Relaxed point defects in Sr2Pd6Ge (C2/m)

Each is one defect in a periodic cell, named by the atoms that it adds and removes. Nearby atoms may have rearranged, and its site needn't be the most stable one. Unless it was free, the lattice is the bulk crystal's, which may come from another functional.

One interstitial C atom (CGe6Pd36Sr12), relaxed in r2SCAN with the lattice free:
55
Lattice="-10.1305 0 0.0116 -3.3915 -8.6514 -5.9479 6.7831 0 11.8958" pbc="T T T"
Pd -2.513 -7.192 -4.051
Pd -7.579 -7.237 -4.04
Pd -11 -7.225 -1.838
Pd -5.963 -7.148 -1.823
Pd -8.44 -5.742 -1.831
Pd -11.005 -4.299 -1.834
Pd -5.947 -4.325 -1.819
Pd -3.371 -2.887 -1.802
Sr -3.369 -5.766 -1.014
Sr -8.46 -2.893 -0.935
Ge -10.1 -5.759 0.013
Ge -5.03 -2.938 0.086
Ge -0.091 0 0.087
Sr -6.76 -5.765 1.041
Sr -1.686 -2.883 1.038
Sr -6.758 -0.001 1.049
Pd -1.635 -5.735 1.835
Pd -4.131 -7.212 1.857
Pd 0.884 -7.217 1.878
Pd -4.157 -4.405 1.9
Pd 0.884 -4.299 1.885
Pd -6.75 -2.883 1.884
Pd 0.878 -1.46 1.897
Pd -4.187 -1.415 1.908
Pd -1.715 -0.001 1.929
Pd -7.661 -7.178 4.142
Pd -2.456 -7.153 4.066
Pd 0.02 -5.765 4.146
Pd -7.613 -4.353 4.114
Pd -2.556 -4.327 4.128
Pd -5.049 -2.91 4.117
Pd -2.572 -1.504 4.125
Pd -7.609 -1.427 4.11
Pd 0.027 -0.001 4.142
Sr 0.023 -2.886 4.934
Sr -5.058 -0.001 4.925
Sr -5.068 -5.759 5.013
Ge -1.726 -0.001 5.928
Ge -1.638 -5.715 6.033
Ge -6.709 -2.893 5.961
Sr 1.789 -0.001 6.913
Sr 1.706 -5.77 6.986
Sr -3.368 -2.887 6.989
Pd -3.358 -5.77 7.832
Pd 4.276 -4.353 7.833
Pd -0.766 -4.247 7.848
Pd 1.756 -2.917 7.783
Pd -0.739 -1.44 7.804
Pd 4.275 -1.435 7.826
Pd -3.443 -0.001 7.76
C -0.104 -0.001 9.19
Pd 0.935 -1.499 10.014
Pd -1.904 -0.001 10.007
Pd -4.27 -1.475 10.09
Sr 3.429 -0.001 10.975

One interstitial B atom (BGe8Pd48Sr16), relaxed in r2SCAN with the lattice free:
73
Lattice="0 11.5746 0 10.162 -5.7873 0.0053 13.4999 23.1493 -11.7999" pbc="T T T"
Ge 18.585 20.274 -11.786
Ge 13.538 23.234 -11.739
Ge 18.444 26.061 -11.734
Ge 13.538 28.888 -11.739
Sr 21.966 26.061 -10.857
Sr 21.976 20.274 -10.774
Sr 16.893 23.165 -10.77
Sr 16.893 28.957 -10.77
Pd 19.473 15.949 -9.957
Pd 19.471 18.795 -9.959
Pd 19.471 21.752 -9.959
Pd 11.8 23.144 -9.971
Pd 19.473 24.599 -9.957
Pd 11.8 28.978 -9.971
Pd 14.381 18.868 -9.949
Pd 16.895 20.274 -9.947
Pd 14.381 21.679 -9.949
Pd 14.403 24.653 -9.911
Pd 16.851 26.061 -9.899
Pd 14.403 27.469 -9.911
Pd 10.954 15.905 -7.761
Pd 10.954 24.642 -7.761
Pd 16.019 13.01 -7.687
Pd 18.602 14.486 -7.711
Pd 16.019 15.963 -7.687
Pd 13.521 17.374 -7.735
Pd 16.004 18.782 -7.732
Pd 10.934 18.854 -7.744
Pd 18.616 20.274 -7.721
Pd 10.934 21.693 -7.744
Pd 16.004 21.765 -7.732
Pd 13.521 23.173 -7.735
Sr 13.487 20.274 -6.961
Sr 13.521 14.486 -6.886
Sr 8.443 17.379 -6.943
Sr 8.443 23.168 -6.943
Ge 16.864 8.699 -5.934
Ge 11.851 11.598 -5.92
Ge 11.851 17.375 -5.92
Ge 6.761 20.274 -5.871
Sr 10.208 14.486 -4.964
Sr 15.197 5.803 -4.874
Sr 10.12 8.699 -4.907
Sr 15.197 11.595 -4.874
Pd 4.923 14.486 -4.171
Pd 10.153 5.846 -4.125
Pd 12.679 7.277 -4.072
Pd 5.06 8.699 -4.059
Pd 12.679 10.121 -4.072
Pd 10.153 11.552 -4.125
Pd 7.663 13.044 -4.057
Pd 7.663 15.928 -4.057
Pd 12.719 4.338 -4.043
Pd 7.636 7.197 -4.05
Pd 7.636 10.201 -4.05
Pd 12.719 13.06 -4.043
B 8.29 2.912 -2.609
Pd 9.421 1.375 -1.903
Pd 6.398 2.912 -1.935
Pd 9.421 4.449 -1.903
Pd 11.86 0.017 -1.81
Pd 4.11 4.416 -1.829
Pd 11.86 5.807 -1.81
Pd 4.203 7.232 -1.831
Pd 9.266 7.278 -1.833
Pd 6.78 8.699 -1.822
Pd 9.266 10.12 -1.833
Pd 4.203 10.166 -1.831
Pd 4.11 12.982 -1.829
Sr 6.763 0.016 -1.005
Sr 1.657 2.912 -0.99
Sr 6.763 5.808 -1.005
Sr 1.742 8.699 -0.965

One interstitial H atom (Ge8HPd48Sr16), relaxed in r2SCAN with the lattice free:
73
Lattice="0 11.5855 0 10.0604 -5.7928 0.0266 13.3398 23.1711 -11.7878" pbc="T T T"
Ge 13.344 28.964 -11.76
Ge 18.363 20.268 -11.731
Ge 13.354 23.171 -11.736
Ge 18.363 26.074 -11.731
Sr 16.708 28.964 -10.752
Sr 21.737 20.273 -10.728
Sr 16.708 23.171 -10.736
Sr 21.737 26.07 -10.728
Pd 19.254 15.959 -9.888
Pd 19.254 18.798 -9.888
Pd 14.223 18.852 -9.915
Pd 16.698 20.273 -9.902
Pd 14.225 21.692 -9.901
Pd 19.259 21.745 -9.894
Pd 11.668 23.171 -9.915
Pd 19.259 24.597 -9.894
Pd 14.225 24.65 -9.901
Pd 16.698 26.07 -9.902
Pd 14.223 27.49 -9.915
Pd 11.669 28.964 -9.925
Pd 15.851 13.01 -7.679
Pd 18.413 14.487 -7.665
Pd 10.832 15.904 -7.694
Pd 15.847 15.963 -7.695
Pd 13.383 17.378 -7.693
Pd 15.847 18.794 -7.695
Pd 10.832 18.853 -7.694
Pd 18.413 20.27 -7.665
Pd 10.828 21.697 -7.691
Pd 15.851 21.747 -7.679
Pd 13.382 23.171 -7.678
Pd 10.828 24.645 -7.691
Sr 8.34 17.378 -6.952
Sr 8.345 23.171 -6.862
Sr 13.372 14.481 -6.845
Sr 13.372 20.276 -6.845
Ge 6.656 14.444 -5.879
Ge 11.737 17.378 -5.857
Ge 6.656 20.313 -5.879
Ge 11.708 11.586 -5.845
Sr 10.039 8.693 -4.853
Sr 10.039 14.478 -4.853
Sr 15.062 5.793 -4.833
Sr 15.069 11.586 -4.842
H 8.343 17.378 -4.428
Pd 12.583 4.321 -3.99
Pd 10.096 5.793 -3.981
Pd 7.517 7.301 -3.973
Pd 12.583 7.265 -3.99
Pd 4.996 8.696 -4.027
Pd 12.587 10.111 -4
Pd 7.549 10.167 -4.008
Pd 10.026 11.586 -4.021
Pd 7.549 13.005 -4.008
Pd 12.587 13.06 -4
Pd 4.996 14.476 -4.027
Pd 7.517 15.87 -3.973
Pd 11.739 0 -1.78
Pd 9.187 1.475 -1.794
Pd 6.703 2.873 -1.76
Pd 9.199 4.312 -1.755
Pd 4.16 4.372 -1.804
Pd 4.16 7.214 -1.804
Pd 9.199 7.274 -1.755
Pd 6.703 8.712 -1.76
Pd 9.187 10.111 -1.794
Pd 4.16 10.161 -1.795
Pd 4.16 13.01 -1.795
Pd 11.761 5.793 -1.743
Sr 1.679 2.901 -0.965
Sr 1.679 8.685 -0.965
Sr 6.708 0 -0.944
Sr 6.709 5.793 -0.945

One interstitial N atom (Ge8NPd48Sr16), relaxed in r2SCAN with the lattice free:
73
Lattice="0 11.6218 0 10.0635 -5.8109 0.0131 13.36 23.2436 -11.8321" pbc="T T T"
Ge 13.378 23.228 -11.822
Ge 18.375 26.14 -11.816
Ge 18.375 31.937 -11.816
Sr 21.767 20.314 -10.82
Sr 16.737 23.228 -10.812
Sr 21.767 26.142 -10.82
Sr 16.73 29.039 -10.847
Pd 19.28 15.998 -9.989
Pd 19.28 18.836 -9.989
Pd 14.24 18.895 -10.018
Pd 16.711 20.318 -9.998
Pd 14.249 21.746 -9.991
Pd 19.288 21.789 -9.985
Pd 11.69 23.228 -9.999
Pd 14.249 24.71 -9.991
Pd 19.288 24.667 -9.985
Pd 16.711 26.138 -9.998
Pd 14.24 27.561 -10.018
Pd 11.688 29.039 -10.031
Pd 15.867 13.047 -7.766
Pd 18.424 14.53 -7.767
Pd 10.869 15.94 -7.783
Pd 15.861 16.006 -7.803
Pd 13.406 17.417 -7.8
Pd 15.861 18.828 -7.803
Pd 10.869 18.894 -7.783
Pd 18.424 20.304 -7.767
Pd 10.848 21.751 -7.774
Pd 15.867 21.787 -7.766
Pd 13.404 23.228 -7.766
Pd 10.848 24.705 -7.774
Sr 8.361 17.417 -7.055
Sr 13.396 14.508 -6.923
Sr 13.396 20.326 -6.923
Sr 8.363 23.228 -6.94
Ge 16.719 8.621 -5.947
Ge 11.741 11.606 -5.928
Ge 16.719 14.591 -5.947
Ge 11.796 17.417 -5.94
Sr 10.055 8.699 -4.955
Sr 10.055 14.513 -4.955
Sr 15.079 5.795 -4.927
Sr 15.143 11.606 -4.93
N 8.323 17.417 -4.641
Pd 5.001 8.728 -4.078
Pd 12.619 10.133 -4.084
Pd 7.567 10.218 -4.065
Pd 10.063 11.606 -4.092
Pd 7.567 12.994 -4.065
Pd 12.619 13.079 -4.084
Pd 5.001 14.484 -4.078
Pd 12.622 4.312 -4.05
Pd 10.229 5.795 -4.041
Pd 12.622 7.278 -4.05
Pd 7.486 7.457 -4.006
Pd 7.486 15.755 -4.006
Pd 11.752 -0.016 -1.853
Pd 9.194 1.462 -1.86
Pd 4.168 4.367 -1.858
Pd 4.168 7.223 -1.858
Pd 9.194 10.128 -1.86
Pd 6.703 2.841 -1.782
Pd 9.212 4.325 -1.832
Pd 11.8 5.795 -1.777
Pd 9.212 7.265 -1.832
Pd 6.703 8.75 -1.782
Pd 4.169 10.174 -1.836
Pd 4.169 13.038 -1.836
Sr 6.717 -0.016 -0.992
Sr 1.676 2.894 -1.026
Sr 6.72 5.795 -1.008
Sr 1.676 8.697 -1.026
Ge 10.075 -0.016 -0.021

One interstitial F atom (FGe8Pd48Sr16), relaxed in r2SCAN with the lattice free:
73
Lattice="0 11.5796 0 10.0355 -5.7898 0.0087 13.3276 23.1592 -11.8785" pbc="T T T"
Ge 18.329 20.269 -11.873
Ge 18.329 26.038 -11.873
Sr 21.687 20.266 -10.867
Sr 16.673 23.153 -10.878
Sr 21.687 26.041 -10.867
Sr 16.665 28.943 -10.876
Pd 19.203 15.932 -9.996
Pd 14.19 18.831 -10.017
Pd 19.203 18.796 -9.996
Pd 16.668 20.255 -10.028
Pd 14.191 21.684 -10.024
Pd 19.211 21.73 -10.015
Pd 11.66 23.153 -10.022
Pd 14.191 24.622 -10.024
Pd 19.211 24.577 -10.015
Pd 16.668 26.052 -10.028
Pd 14.19 27.476 -10.017
Pd 11.651 28.943 -10.037
Pd 15.842 13.006 -7.818
Pd 18.377 14.466 -7.786
Pd 10.819 15.896 -7.805
Pd 15.833 15.94 -7.799
Pd 13.358 17.364 -7.785
Pd 10.819 18.831 -7.805
Pd 15.833 18.787 -7.799
Pd 18.377 20.262 -7.786
Pd 10.818 21.684 -7.799
Pd 15.842 21.722 -7.818
Pd 13.349 23.153 -7.8
Pd 10.818 24.622 -7.799
Sr 13.357 14.476 -6.947
Sr 8.345 17.364 -6.946
Sr 13.357 20.252 -6.947
Sr 8.336 23.153 -6.944
Ge 11.688 11.574 -5.939
Ge 6.68 14.458 -5.95
Ge 11.689 17.364 -5.938
Ge 6.68 20.269 -5.95
Sr 15.009 11.574 -5.068
Sr 10.036 8.689 -4.953
Sr 10.036 14.459 -4.953
Sr 15.038 5.784 -4.935
Pd 12.56 4.315 -4.076
Pd 10.026 5.784 -4.095
Pd 7.584 7.272 -4.131
Pd 12.56 7.253 -4.076
Pd 4.999 8.701 -4.105
Pd 12.561 10.106 -4.077
Pd 7.548 10.163 -4.087
Pd 10.027 11.574 -4.087
Pd 7.548 12.985 -4.087
Pd 12.561 13.041 -4.077
Pd 4.999 14.447 -4.105
Pd 7.584 15.876 -4.13
F 5.841 5.784 -2.972
Pd 9.158 1.463 -1.86
Pd 9.156 4.316 -1.858
Pd 9.156 7.252 -1.858
Pd 9.158 10.105 -1.86
Pd 4.134 10.163 -1.857
Pd 4.134 12.985 -1.857
Pd 11.691 -0.006 -1.84
Pd 6.683 2.867 -1.839
Pd 4.097 4.296 -1.814
Pd 11.69 5.784 -1.849
Pd 4.097 7.272 -1.814
Pd 6.683 8.701 -1.839
Sr 6.679 -0.006 -1
Sr 1.645 2.879 -0.991
Sr 1.645 8.689 -0.991
Sr 6.708 5.784 -0.867
Ge 10.028 -0.006 0.002
Ge 10.03 5.784 0.004

One interstitial Cl atom (ClGe8Pd48Sr16), relaxed in r2SCAN with the lattice free:
73
Lattice="0 11.6625 0 10.1209 -5.8312 0.0045 13.4462 23.3249 -11.8724" pbc="T T T"
Ge 13.461 29.128 -11.827
Sr 16.843 23.297 -10.862
Sr 16.825 29.128 -10.85
Sr 21.907 20.397 -10.81
Sr 21.907 26.197 -10.81
Pd 16.883 20.283 -10.152
Pd 16.883 26.312 -10.152
Pd 14.321 21.822 -10.05
Pd 11.667 23.297 -10.123
Pd 14.321 24.772 -10.05
Pd 19.395 16.024 -10.032
Pd 19.395 18.908 -10.032
Pd 14.349 18.954 -9.984
Pd 19.414 21.874 -9.984
Pd 19.414 24.72 -9.984
Pd 14.349 27.64 -9.984
Pd 11.786 29.128 -9.98
Pd 16.11 13.465 -7.99
Pd 16.11 21.467 -7.99
Pd 13.116 23.297 -7.927
Pd 18.588 14.587 -7.768
Pd 15.983 16.119 -7.781
Pd 15.983 18.813 -7.781
Pd 18.588 20.345 -7.768
Pd 10.859 21.783 -7.786
Pd 10.859 24.811 -7.786
Pd 10.905 16.003 -7.741
Pd 13.468 17.466 -7.736
Pd 10.905 18.929 -7.741
Sr 13.497 14.511 -6.883
Sr 8.321 17.466 -6.915
Sr 13.497 20.421 -6.883
Sr 8.432 23.297 -6.913
Cl 15.233 11.635 -6.827
Ge 11.688 11.635 -5.89
Ge 6.79 14.426 -5.894
Ge 11.796 17.466 -5.897
Ge 6.79 20.506 -5.894
Sr 15.176 5.803 -4.894
Sr 10.139 8.718 -4.919
Sr 10.139 14.552 -4.919
Pd 12.684 4.318 -4.059
Pd 10.118 5.803 -4.066
Pd 7.679 7.275 -4.092
Pd 12.684 7.289 -4.059
Pd 5.069 8.758 -4.064
Pd 12.654 10.156 -4.053
Pd 12.654 13.114 -4.053
Pd 5.069 14.511 -4.064
Pd 7.679 15.994 -4.092
Sr 5.124 17.466 -4.139
Pd 7.657 10.225 -4.03
Pd 10.105 11.635 -4.017
Pd 7.657 13.044 -4.03
Pd 11.825 -0.028 -1.789
Pd 9.259 1.458 -1.795
Pd 6.783 2.899 -1.846
Pd 9.238 4.321 -1.833
Pd 11.82 5.803 -1.83
Pd 9.238 7.286 -1.833
Pd 6.783 8.708 -1.846
Pd 9.259 10.149 -1.795
Pd 4.187 10.219 -1.834
Pd 4.187 13.05 -1.834
Pd 4.133 4.315 -1.744
Pd 4.133 7.292 -1.744
Sr 6.767 -0.028 -0.985
Sr 1.663 2.865 -0.998
Sr 1.663 8.742 -0.998
Sr 6.757 5.803 -0.925
Ge 5.16 -2.88 -0.01
Ge 5.16 2.824 -0.01
Ge 10.107 5.803 -0.008

One interstitial O atom (Ge8OPd48Sr16), relaxed in r2SCAN with the lattice free:
73
Lattice="10.04 5.8051 0.0296 10.04 -5.8051 0.0296 13.3094 23.2203 -11.8313" pbc="T T T"
Ge 18.312 20.317 -11.807
Sr 21.67 20.319 -10.807
Sr 16.662 23.207 -10.81
Sr 26.7 23.221 -10.797
Sr 21.68 26.11 -10.79
Pd 19.206 16.005 -10.002
Pd 21.664 17.413 -9.984
Pd 19.204 18.846 -9.967
Pd 14.183 18.875 -9.972
Pd 24.185 18.877 -10.014
Pd 16.654 20.304 -9.98
Pd 26.693 20.318 -9.99
Pd 24.205 21.74 -9.965
Pd 19.207 21.792 -9.959
Pd 21.669 23.215 -9.967
Pd 24.224 15.913 -9.95
Pd 29.233 18.847 -9.931
Pd 15.74 12.97 -7.944
Pd 18.375 14.594 -7.778
Pd 10.819 15.915 -7.77
Pd 15.803 15.981 -7.803
Pd 13.33 17.399 -7.752
Pd 20.827 13.077 -7.732
Pd 20.829 15.941 -7.742
Pd 25.836 15.921 -7.733
Pd 23.342 17.374 -7.742
Pd 15.804 18.832 -7.745
Pd 20.845 18.878 -7.739
Pd 18.36 20.305 -7.74
Sr 18.371 11.589 -6.922
Sr 13.359 14.484 -6.907
Sr 23.36 14.495 -6.853
Sr 18.367 17.437 -6.882
Ge 16.694 8.687 -5.889
Ge 11.677 11.59 -5.902
Ge 21.712 11.59 -5.875
O 16.694 12.88 -5.889
Ge 16.694 14.725 -5.889
Sr 15.022 5.827 -4.895
Sr 9.99 8.679 -4.9
Sr 20.069 8.69 -4.895
Sr 15.018 11.589 -4.856
Pd 15.014 2.984 -4
Pd 12.56 4.331 -4.035
Pd 17.586 4.371 -3.975
Pd 10.046 5.764 -4.036
Pd 20.059 5.789 -4.025
Pd 17.584 7.221 -4.033
Pd 12.544 7.268 -4.038
Pd 22.601 7.272 -4.016
Pd 15.029 8.695 -4.037
Pd 12.53 10.11 -4.037
Pd 17.592 10.116 -4.015
Pd 7.608 7.165 -3.863
Pd 11.72 -0.006 -1.811
Pd 14.195 1.432 -1.817
Pd 9.166 1.46 -1.835
Pd 6.695 2.888 -1.827
Pd 16.735 2.903 -1.758
Pd 9.165 4.303 -1.828
Pd 19.224 4.325 -1.783
Pd 4.142 4.377 -1.848
Pd 14.182 4.395 -1.776
Pd 11.724 5.803 -1.794
Pd 14.185 7.236 -1.811
Pd 9.203 7.266 -1.764
Sr 11.718 -2.901 -0.971
Sr 6.689 0.001 -0.981
Sr 16.727 -0.014 -0.968
Sr 11.709 2.89 -0.987
Ge 10.04 0.012 0.027
Ge 5.036 2.902 0
Ge 10.04 5.734 0.027

One interstitial Zn atom (Ge8Pd48Sr16Zn), relaxed in r2SCAN with the lattice free:
73
Lattice="0 11.6124 0 10.1343 -5.8062 0.0169 13.4493 23.2248 -11.8377" pbc="T T T"
Sr 21.961 20.332 -10.876
Sr 16.829 23.215 -10.904
Sr 21.96 26.098 -10.876
Sr 17.18 17.409 -10.161
Pd 14.417 18.861 -10.098
Pd 14.417 27.569 -10.098
Pd 19.574 15.899 -10.022
Pd 19.574 18.918 -10.022
Pd 16.836 20.354 -10.045
Pd 14.357 21.741 -10.03
Pd 19.386 21.786 -10.031
Pd 11.829 23.215 -10.01
Pd 19.386 24.644 -10.031
Pd 14.357 24.689 -10.03
Pd 16.836 26.076 -10.045
Pd 11.669 29.021 -9.976
Pd 13.495 17.409 -7.85
Pd 15.99 13.021 -7.793
Pd 18.536 14.536 -7.8
Pd 10.873 15.902 -7.805
Pd 15.971 15.968 -7.754
Pd 15.971 18.849 -7.754
Pd 10.872 18.915 -7.805
Pd 18.536 20.281 -7.8
Pd 10.913 21.748 -7.763
Pd 15.99 21.796 -7.793
Pd 13.517 23.215 -7.767
Pd 10.913 24.682 -7.763
Sr 13.485 14.531 -7.102
Sr 13.485 20.286 -7.102
Sr 8.403 17.409 -7
Sr 8.442 23.215 -6.833
Ge 11.783 17.409 -6.015
Ge 16.89 8.723 -5.946
Ge 11.808 11.602 -5.948
Ge 16.89 14.482 -5.946
Sr 15.18 5.796 -4.962
Sr 10.098 8.671 -4.948
Sr 15.206 11.602 -4.916
Sr 10.098 14.534 -4.948
Pd 12.778 9.889 -4.379
Pd 12.778 13.316 -4.379
Pd 12.681 4.388 -4.134
Pd 10.113 5.796 -4.13
Pd 7.624 7.213 -4.11
Pd 12.681 7.205 -4.134
Pd 5.09 8.733 -4.139
Pd 7.606 10.17 -4.104
Pd 10.082 11.602 -4.093
Pd 7.606 13.035 -4.104
Pd 5.09 14.472 -4.139
Pd 7.624 15.992 -4.11
Zn 12.216 11.602 -2.773
Pd 9.191 1.471 -1.889
Pd 6.731 2.917 -1.871
Pd 4.132 4.344 -1.904
Pd 9.228 4.332 -1.879
Pd 11.803 5.796 -1.874
Pd 4.132 7.248 -1.904
Pd 9.228 7.261 -1.879
Pd 6.731 8.675 -1.871
Pd 9.191 10.122 -1.889
Pd 4.159 10.163 -1.907
Pd 4.159 13.042 -1.907
Sr 6.684 -0.01 -1.066
Sr 1.658 2.883 -1.085
Sr 1.658 8.71 -1.085
Sr 6.703 5.796 -1.019
Pd 2.088 5.796 -0.45
Ge 9.85 -0.01 -0.004
Ge 5.057 2.897 -0.038
Ge 10.132 5.796 -0.026
Ge 5.057 8.695 -0.038

One interstitial S atom (Ge8Pd48SSr16), relaxed in r2SCAN with the lattice free:
73
Lattice="0 11.6781 0 10.1235 -5.8391 0.0126 13.4402 23.3562 -11.8361" pbc="T T T"
Ge 13.434 23.356 -11.827
Ge 18.407 26.329 -11.802
Ge 18.407 32.061 -11.802
Sr 21.892 20.414 -10.813
Sr 16.817 23.356 -10.839
Sr 21.892 26.298 -10.813
Sr 16.795 29.195 -10.84
Pd 19.375 16.103 -9.997
Pd 19.375 18.932 -9.997
Pd 14.297 19.005 -10.032
Pd 16.768 20.438 -9.985
Pd 14.318 21.873 -10.003
Pd 19.411 21.877 -10.041
Pd 11.734 23.356 -10.003
Pd 14.318 24.839 -10.003
Pd 19.411 24.836 -10.041
Pd 16.768 26.275 -9.985
Pd 14.297 27.708 -10.032
Pd 11.733 29.195 -10.042
Pd 15.897 13.144 -7.754
Pd 18.498 14.639 -7.775
Pd 10.923 16.035 -7.786
Pd 15.912 16.109 -7.804
Pd 13.463 17.517 -7.813
Pd 15.912 18.926 -7.804
Pd 10.923 19 -7.786
Pd 18.498 20.395 -7.775
Pd 10.881 21.868 -7.776
Pd 15.897 21.891 -7.754
Pd 13.447 23.356 -7.775
Pd 10.881 24.845 -7.776
Sr 18.474 11.678 -7.479
Sr 13.435 14.593 -6.918
Sr 13.435 20.442 -6.918
Sr 8.39 23.356 -6.946
Ge 16.777 8.645 -5.952
Ge 16.777 14.712 -5.952
Ge 11.776 11.678 -5.941
Ge 11.881 17.517 -5.941
Sr 10.063 8.709 -4.962
Sr 10.063 14.648 -4.962
Sr 15.141 5.839 -4.926
Sr 15.243 11.678 -4.93
S 8.366 17.517 -4.746
Pd 4.973 8.801 -4.079
Pd 12.659 10.209 -4.098
Pd 7.586 10.331 -4.066
Pd 10.102 11.678 -4.107
Pd 7.586 13.026 -4.066
Pd 12.659 13.148 -4.098
Pd 4.973 14.555 -4.079
Pd 12.715 4.324 -4.044
Pd 12.715 7.355 -4.044
Pd 10.467 5.839 -3.909
Pd 7.426 7.675 -3.888
Pd 7.426 15.682 -3.888
Pd 11.788 0 -1.862
Pd 9.221 1.485 -1.864
Pd 4.154 4.409 -1.865
Pd 4.154 7.269 -1.865
Pd 9.221 10.194 -1.864
Pd 9.238 4.357 -1.817
Pd 9.238 7.322 -1.817
Pd 4.179 10.233 -1.814
Pd 4.179 13.124 -1.814
Pd 6.696 2.808 -1.691
Pd 11.929 5.839 -1.698
Pd 6.696 8.87 -1.691
Sr 6.744 0 -0.984
Sr 1.653 2.931 -1.047
Sr 6.729 5.839 -1.025
Sr 1.653 8.747 -1.047
Ge 10.109 0 -0.024

One interstitial Fe atom (FeGe8Pd48Sr16, net moment 3.4 μB), relaxed in r2SCAN with the lattice free:
73
Lattice="0 11.6161 0 10.1913 -5.808 0.1001 13.4271 23.2321 -11.6388" pbc="T T T"
Ge 13.437 29.038 -11.557
Ge 18.553 20.276 -11.547
Ge 18.553 26.184 -11.547
Sr 16.851 29.038 -10.55
Sr 21.964 20.329 -10.481
Sr 16.911 23.23 -10.511
Sr 21.964 26.131 -10.481
Pd 14.329 21.782 -9.877
Pd 11.757 23.23 -9.876
Pd 14.329 24.679 -9.877
Pd 14.357 18.928 -9.764
Pd 14.357 27.533 -9.764
Pd 19.451 16.02 -9.73
Pd 19.451 18.824 -9.73
Pd 16.858 20.325 -9.749
Pd 19.489 21.771 -9.727
Pd 19.489 24.689 -9.727
Pd 16.858 26.135 -9.749
Pd 11.75 29.038 -9.721
Pd 15.822 13.119 -7.579
Pd 13.537 17.422 -7.57
Pd 15.822 21.726 -7.579
Pd 10.89 21.753 -7.61
Pd 13.425 23.23 -7.626
Pd 10.89 24.708 -7.61
Pd 18.578 14.564 -7.511
Pd 10.806 15.987 -7.465
Pd 15.987 16.006 -7.533
Pd 15.987 18.838 -7.533
Pd 10.806 18.858 -7.465
Pd 18.578 20.281 -7.511
Sr 18.253 11.614 -7.251
Sr 8.392 23.23 -6.775
Sr 13.416 14.543 -6.726
Sr 13.416 20.302 -6.726
Ge 11.806 11.614 -5.765
Ge 16.886 8.7 -5.717
Ge 16.886 14.528 -5.717
Ge 12.02 17.422 -5.675
Pd 9.63 17.422 -5.153
Sr 15.204 11.614 -4.755
Sr 15.255 5.806 -4.661
Sr 10.12 8.74 -4.734
Sr 10.12 14.489 -4.734
Pd 7.586 7.241 -4.016
Pd 5.032 8.675 -3.996
Pd 5.032 14.553 -3.996
Pd 7.586 15.987 -4.016
Pd 12.713 10.149 -3.898
Pd 7.624 10.187 -3.949
Pd 10.135 11.614 -3.938
Pd 7.624 13.042 -3.949
Pd 12.713 13.079 -3.898
Pd 12.74 4.312 -3.785
Pd 12.74 7.3 -3.785
Fe 10.624 5.806 -2.988
Pd 4.19 4.394 -1.769
Pd 4.19 7.218 -1.769
Pd 4.343 10.132 -1.756
Pd 4.343 13.096 -1.756
Pd 11.872 -0.002 -1.666
Pd 9.302 1.431 -1.704
Pd 6.782 2.889 -1.747
Pd 9.202 4.178 -1.737
Pd 9.202 7.434 -1.737
Pd 6.782 8.723 -1.747
Pd 9.302 10.181 -1.704
Pd 2.144 11.614 -1.455
Sr 1.702 2.924 -0.978
Sr 6.772 5.806 -0.974
Sr 1.702 8.688 -0.978
Sr 6.83 -0.002 -0.868
Ge 10.17 5.806 -0.035
